Relaxed structures: In0.0625Al0.6875Ga0.25Sb/InP0.625Sb0.375 on Al0.5625Ga0.4375Sb(001)

Each layer is strained to the substrate's lattice, and an alloy is one quasirandom cell.

Bulk In0.0625Al0.6875Ga0.25Sb, strained in its (001) plane (11 Al, 4 Ga, 1 In and 16 Sb atoms), relaxed in r2SCAN+rVV10:
32
Lattice="8.6833 0 0 0 8.6833 0 0 0 12.411" pbc="T T T"
Al 0.009 4.354 0.793
Ga 4.332 4.352 0.804
Al 0.009 8.671 0.797
Al 4.332 8.67 0.803
Sb 6.511 0.009 2.339
Sb 6.504 4.335 2.332
Sb 2.177 4.352 2.343
Sb 2.172 8.674 2.35
Al 2.173 2.173 3.881
Ga 6.503 2.174 3.884
Al 2.174 6.512 3.882
Al 6.507 6.512 3.882
Sb 4.346 2.171 5.436
Sb 8.674 2.172 5.419
Sb 0.009 6.511 5.408
Sb 4.331 6.513 5.424
Al 0.013 4.351 6.956
Ga 4.332 4.351 6.957
Al 0.013 8.674 6.958
Ga 4.332 8.674 6.958
Sb 2.183 0.002 8.525
Sb 2.181 4.341 8.521
Sb 6.506 4.422 8.453
Sb 6.503 8.602 8.458
Al 2.183 2.174 10.077
In 6.507 2.173 10.082
Al 2.179 6.51 10.08
Al 6.501 6.508 10.083
Sb 4.341 6.503 11.649
Sb 8.68 6.513 11.629
Sb 0.086 2.17 11.7
Sb 4.263 2.177 11.717

A superlattice of the two layers (17 Al, 6 Ga, 25 In, 17 P and 31 Sb atoms), relaxed in r2SCAN:
96
Lattice="8.6833 0 0 0 8.6833 0 0 0 36.9043" pbc="T T T"
Al 8.675 0.009 0.677
Al 8.676 4.328 0.689
Al 4.346 0.177 0.766
Ga 4.346 4.183 0.812
Sb 2.148 0.034 2.263
Sb 6.53 0.031 2.287
Sb 2.146 4.303 2.282
Sb 6.533 4.304 2.306
Al 2.181 6.515 3.775
Al 6.502 6.515 3.819
Al 2.14 2.163 3.868
Ga 6.545 2.162 3.875
Sb 0.021 6.513 5.346
Sb 4.349 2.166 5.394
Sb 8.681 2.166 5.449
Sb 4.321 6.513 5.367
Al 0.018 4.371 6.944
Ga 4.329 4.35 6.925
Ga 4.329 8.669 6.929
Al 0.018 8.649 6.952
Sb 6.503 4.427 8.446
Sb 2.185 4.343 8.519
Sb 6.5 8.592 8.451
Sb 2.188 8.678 8.525
Al 2.184 2.171 10.089
In 6.507 2.17 10.09
Al 2.184 6.508 10.093
Al 6.499 6.507 10.095
Sb 8.682 6.514 11.65
Sb 0.089 2.165 11.729
Sb 4.261 2.173 11.748
Sb 4.342 6.506 11.672
Al 0.015 4.357 13.239
Ga 4.329 4.359 13.25
Al 0.015 8.664 13.255
Al 4.327 8.661 13.261
Sb 6.505 4.347 14.78
Sb 2.178 4.367 14.809
Sb 2.173 8.654 14.834
Sb 6.511 8.679 14.805
Al 2.186 2.179 16.342
Ga 6.492 2.183 16.331
Al 2.172 6.5 16.413
Al 6.511 6.502 16.374
Sb 8.672 2.191 17.837
Sb 4.349 2.187 17.901
Sb 4.352 6.495 17.934
Sb 8.673 6.488 17.928
In 8.677 0.04 19.603
In 4.348 0.008 19.655
In 4.347 4.332 19.715
In 8.676 4.295 19.673
P 2.148 0.026 21.041
P 6.535 0.025 21.053
P 2.149 4.314 21.125
P 6.533 4.314 21.137
In 2.063 6.55 22.464
In 6.619 6.549 22.473
In 2.16 2.128 22.558
In 6.522 2.129 22.566
P 0.001 2.124 23.994
P 4.339 2.081 23.989
P 0.002 6.584 23.995
Sb 4.338 6.55 24.081
In 0.001 4.354 25.301
In 0 0.024 25.548
In 4.34 4.137 25.477
In 4.34 0.155 25.715
P 2.119 0.078 27.089
P 6.563 0.078 27.088
Sb 2.112 4.301 27.109
Sb 6.57 4.301 27.107
In 2.17 6.679 28.584
In 6.511 6.678 28.584
In 2.011 2.04 28.763
In 6.67 2.04 28.763
P -0.001 2.098 30.35
Sb 4.34 2.114 30.331
Sb -0.001 6.551 30.322
Sb 4.34 6.571 30.336
In 0 4.187 31.857
In 0 0.122 31.975
In 4.339 4.333 32.016
In 4.339 0.007 32.138
P 2.115 4.293 33.382
P 6.566 4.292 33.376
P 2.116 0.039 33.472
P 6.565 0.04 33.465
In 2.021 6.485 34.784
In 6.661 6.485 34.773
In 2.149 2.19 34.915
In 6.531 2.19 34.908
P 4.344 2.192 36.345
Sb 4.347 6.494 36.341
P 8.678 2.18 36.384
P 8.677 6.498 36.381
